Relaxed crystal structures

Ga(NO2)(NO3)4 (C2), relaxed in r2SCAN+D4:
{"group": "C2", "cell": {"a": 13.109, "b": 5.795, "c": 8.847, "beta": 132.32}, "sites": [["Ga", "2a", 0, 0, 0], ["N", "2b", 0, 0.8701, 0.5], ["N", "4c", 0.1314, 0.7251, 0.972], ["N", "4c", 0.1683, 0.3118, 0.3207], ["O", "2b", 0, 0.0628, 0.5], ["O", "2b", 0, 0.6775, 0.5], ["O", "4c", 0.0475, 0.8877, 0.8425], ["O", "4c", 0.0653, 0.3388, 0.2956], ["O", "4c", 0.1582, 0.1883, 0.1852], ["O", "4c", 0.1444, 0.7176, 0.1269], ["O", "4c", 0.1883, 0.6006, 0.9409], ["O", "4c", 0.218, 0.8915, 0.539]]}

LiGa(CN)4 (P-43m), relaxed in r2SCAN+D4:
{"group": "P-43m", "cell": {"a": 5.894}, "sites": [["Ga", "1a", 0, 0, 0], ["Li", "1b", 0.5, 0.5, 0.5], ["C", "4e", 0.1911, 0.1911, 0.1911], ["N", "4e", 0.3038, 0.3038, 0.3038]]}

NH4GaF4 (I-4c2), relaxed in r2SCAN+D4:
{"group": "I-4c2", "cell": {"a": 5.197, "c": 12.726}, "sites": [["Ga", "4b", 0, 0, 0], ["N", "4c", 0, 0.5, 0.25], ["F", "8h", 0.1832, 0.6832, 0], ["F", "8f", 0, 0, 0.1452], ["H", "16i", 0.1625, 0.5019, 0.204]]}

NH4GaF3 (Fm-3m), relaxed in r2SCAN+D4:
{"group": "Fm-3m", "cell": {"a": 8.768}, "sites": [["Ga", "4a", 0, 0, 0], ["Ga", "4b", 0.5, 0.5, 0.5], ["N", "8c", 0.25, 0.25, 0.25], ["F", "24e", 0.2154, 0, 0], ["H", "32f", 0.1827, 0.1827, 0.1827]]}

Ga(NH3)F2 (P1), relaxed in r2SCAN+D4:
{"group": "P1", "cell": {"a": 7.394, "b": 6.204, "c": 4.892, "alpha": 95.46, "beta": 132.23, "gamma": 69.27}, "sites": [["Ga", "1a", 0, 0, 0], ["Ga", "1a", 0.6403, 0.5573, -0.2238], ["F", "1a", -0.0947, 0.3183, -0.2412], ["F", "1a", 0.6629, 0.182, -0.1379], ["F", "1a", 1.0499, 0.7231, 0.2065], ["F", "1a", 0.3238, 0.8647, 0.1169], ["N", "1a", 0.1841, 0.1144, 0.4935], ["N", "1a", 0.801, -0.073, 0.4846], ["H", "1a", 0.3332, 0.1555, 0.5705], ["H", "1a", 0.0618, 0.2554, 0.4961], ["H", "1a", 0.2672, 0.986, 0.7061], ["H", "1a", 0.644, 0.8917, 0.3892], ["H", "1a", 0.92, 0.7898, 0.4713], ["H", "1a", 0.7251, 0.0641, 0.2904]]}

GaF2 (Pc), relaxed in r2SCAN+D4:
{"group": "Pc", "cell": {"a": 6.412, "b": 5.258, "c": 5.202, "beta": 90.36}, "sites": [["Ga", "2a", 0, 0.2502, 0], ["Ga", "2a", 0.4992, 0.2496, 0.6774], ["F", "2a", 0.0098, 0.0578, 0.3071], ["F", "2a", 0.2906, 0.264, 0.9957], ["F", "2a", 0.7093, 0.2378, 0.9973], ["F", "2a", 0.9903, 0.441, 0.6886]]}

GaNS2Cl6 (Imm2), relaxed in r2SCAN+D4:
{"group": "Imm2", "cell": {"a": 7.417, "b": 8.097, "c": 10.231}, "sites": [["Ga", "2a", 0, 0, 0], ["N", "2a", 0, 0, 0.3949], ["S", "4d", 0, 0.1857, 0.424], ["Cl", "4c", 0.2391, 0, 0.8737], ["Cl", "4d", 0, 0.2228, 0.6191], ["Cl", "4d", 0, 0.2264, 0.115]]}

GaONCl4 (P1), relaxed in r2SCAN+D4:
{"group": "P1", "cell": {"a": 5.274, "b": 6.802, "c": 5.273, "alpha": 111.27, "beta": 89.41, "gamma": 90.16}, "sites": [["Ga", "1a", 0, 0, 0], ["Cl", "1a", 0.2068, 0.2234, 0.3507], ["Cl", "1a", 0.7465, 0.8107, 0.1429], ["Cl", "1a", 0.7543, 0.2265, 0.8979], ["Cl", "1a", 0.2311, 0.8112, 0.6628], ["N", "1a", 0.7507, 0.3817, 0.427], ["O", "1a", 0.744, 0.5538, 0.5146]]}

GaN4O4F7 (P1), relaxed in r2SCAN+D4:
{"group": "P1", "cell": {"a": 5.858, "b": 5.859, "c": 7.473, "alpha": 110.71, "beta": 71.68, "gamma": 118.45}, "sites": [["Ga", "1a", 0, 0, 0], ["F", "1a", 0.1737, 0.3699, 0.1202], ["F", "1a", 0.7305, 0.9843, 0.2279], ["F", "1a", 0.1837, 0.9223, 0.1237], ["F", "1a", 0.82, 0.63, 0.891], ["F", "1a", 0.2638, 0.0401, 0.7796], ["F", "1a", 0.7993, 0.0703, 0.8859], ["N", "1a", 0.5981, 0.3265, 0.0612], ["O", "1a", 0.6656, 0.414, 0.1991], ["N", "1a", 0.382, 0.6591, 0.9486], ["O", "1a", 0.3064, 0.5571, 0.8137], ["N", "1a", -0.2116, 1.0215, 0.4873], ["O", "1a", 0.7389, 0.1864, 0.5844], ["N", "1a", 0.2401, 0.8192, 0.471], ["F", "1a", 0.4348, 0.6666, 0.4889], ["O", "1a", 0.0366, 0.6674, 0.4677]]}

Ga2(NH2)Cl4 (P1), relaxed in r2SCAN+D4:
{"group": "P1", "cell": {"a": 13.435, "b": 6.209, "c": 5.185, "alpha": 114.78, "beta": 88.27, "gamma": 69.15}, "sites": [["Ga", "1a", 0, 0, 0], ["Ga", "1a", 0.2601, -0.0703, -0.0383], ["Ga", "1a", 0.7431, 0.0548, 0.06], ["Ga", "1a", 0.4768, 0.3309, 0.9526], ["N", "1a", 0.127, -0.0307, 0.1819], ["N", "1a", 0.8725, 0.0318, 0.2314], ["Cl", "1a", 0.9535, 0.334, 0.9189], ["Cl", "1a", 0.046, 0.664, 0.5779], ["Cl", "1a", 0.3969, -0.1226, 0.1818], ["Cl", "1a", 0.6047, 0.095, 0.3355], ["Cl", "1a", 0.2258, 0.2628, 0.8863], ["Cl", "1a", 0.3159, 0.5692, 0.5576], ["Cl", "1a", 0.6789, 0.4086, 1.0099], ["Cl", "1a", 0.7784, 0.724, 0.6415], ["H", "1a", 0.106, 0.1287, 0.3803], ["H", "1a", 0.1456, 0.8152, 0.2261], ["H", "1a", 0.8505, 0.1928, 0.4288], ["H", "1a", 0.8933, 0.8781, 0.2769]]}

Ga3(NH3)2Cl7 (P1), relaxed in r2SCAN+D4:
{"group": "P1", "cell": {"a": 8.467, "b": 8.656, "c": 7.017, "alpha": 98.52, "beta": 82.99, "gamma": 138.01}, "sites": [["Ga", "1a", 0.3333, 0.6667, 0.243], ["Ga", "1a", 0.5381, 0.1507, 0.8185], ["Ga", "1a", -0.1118, -0.0881, 0.4435], ["Cl", "1a", -0.1003, -0.1449, 0.0966], ["Cl", "1a", 0.3139, 0.4528, 0.4], ["Cl", "1a", 0.6511, 0.0291, 0.3296], ["Cl", "1a", 1.0409, 0.6121, 0.2644], ["Cl", "1a", 0.5654, 0.3626, 0.6542], ["Cl", "1a", 0.2185, 0.7854, 0.7553], ["Cl", "1a", -0.1735, 0.1958, 0.8199], ["N", "1a", 0.3837, 0.6084, -0.0291], ["N", "1a", 0.5011, 0.2316, 1.0882], ["H", "1a", 0.278, 0.4374, 0.933], ["H", "1a", 0.5558, 0.6976, 0.9511], ["H", "1a", 0.3475, 0.6608, 0.8796], ["H", "1a", 0.6024, 0.4037, 0.1095], ["H", "1a", 0.3276, 0.1359, 0.1149], ["H", "1a", 0.5511, 0.1987, 0.1863]]}

Ga4(NH3)(NH2)Cl9 (P1), relaxed in r2SCAN+D4:
{"group": "P1", "cell": {"a": 14.728, "b": 6.148, "c": 5.483, "alpha": 116.83, "beta": 109.67, "gamma": 65.45}, "sites": [["Ga", "1a", 0, 0, 0], ["Ga", "1a", 0.2469, -0.0379, 0.2517], ["Ga", "1a", 0.6566, -0.3171, -0.01], ["Ga", "1a", 0.4439, 0.3303, 0.2329], ["N", "1a", 0.1184, -0.0155, 0.3046], ["N", "1a", 0.7742, -0.3253, 0.3012], ["Cl", "1a", 0.9671, 0.3364, 0.9097], ["Cl", "1a", 0.0324, 0.6622, 0.6285], ["Cl", "1a", 0.8723, 0.0325, 0.144], ["Cl", "1a", 0.3671, 0.9148, 0.6048], ["Cl", "1a", 0.2299, 0.2917, 0.1694], ["Cl", "1a", 0.2929, 0.6079, 0.8986], ["Cl", "1a", 0.6931, 0.3477, 0.6228], ["Cl", "1a", 0.5333, 0.7178, 0.1501], ["Cl", "1a", 0.6196, 0.0252, 0.9039], ["H", "1a", 0.0976, 0.1434, 0.4759], ["H", "1a", 0.13, 0.8318, 0.3535], ["H", "1a", 0.8337, -0.3032, 0.2687], ["H", "1a", 0.7544, -0.1839, 0.4834], ["H", "1a", 0.8007, 0.5018, 0.3253]]}

GaN5S5Cl4 (P1), relaxed in r2SCAN+D4:
{"group": "P1", "cell": {"a": 7.151, "b": 7.913, "c": 6.32, "alpha": 98.93, "beta": 111.64, "gamma": 95.26}, "sites": [["N", "1a", 0, 0, 0], ["S", "1a", 0.1321, -0.0097, -0.1489], ["S", "1a", 0.6267, 0.1424, 0.2184], ["N", "1a", 0.1311, 0.1574, -0.2573], ["N", "1a", 0.7657, -0.0008, 0.2283], ["S", "1a", 0.0157, 0.3177, -0.2601], ["S", "1a", 0.7062, 0.3888, -0.0731], ["N", "1a", -0.1329, 0.2933, -0.1331], ["N", "1a", 0.6239, 0.2909, 0.0803], ["S", "1a", -0.0832, 0.9014, 0.1485], ["Ga", "1a", 0.468, 0.6597, 0.3964], ["Cl", "1a", 0.3726, 0.668, 1.0282], ["Cl", "1a", 0.2784, 0.4366, 0.4179], ["Cl", "1a", 0.7898, 0.6276, 0.5475], ["Cl", "1a", 0.4436, 0.9102, 0.5775]]}

S4N4 (I-4m2), relaxed in r2SCAN+D4:
{"group": "I-4m2", "cell": {"a": 7.6, "c": 5.485}, "sites": [["S", "8i", 0.176, 0, 0.1785], ["N", "8g", 0.1695, 0.1695, 0]]}
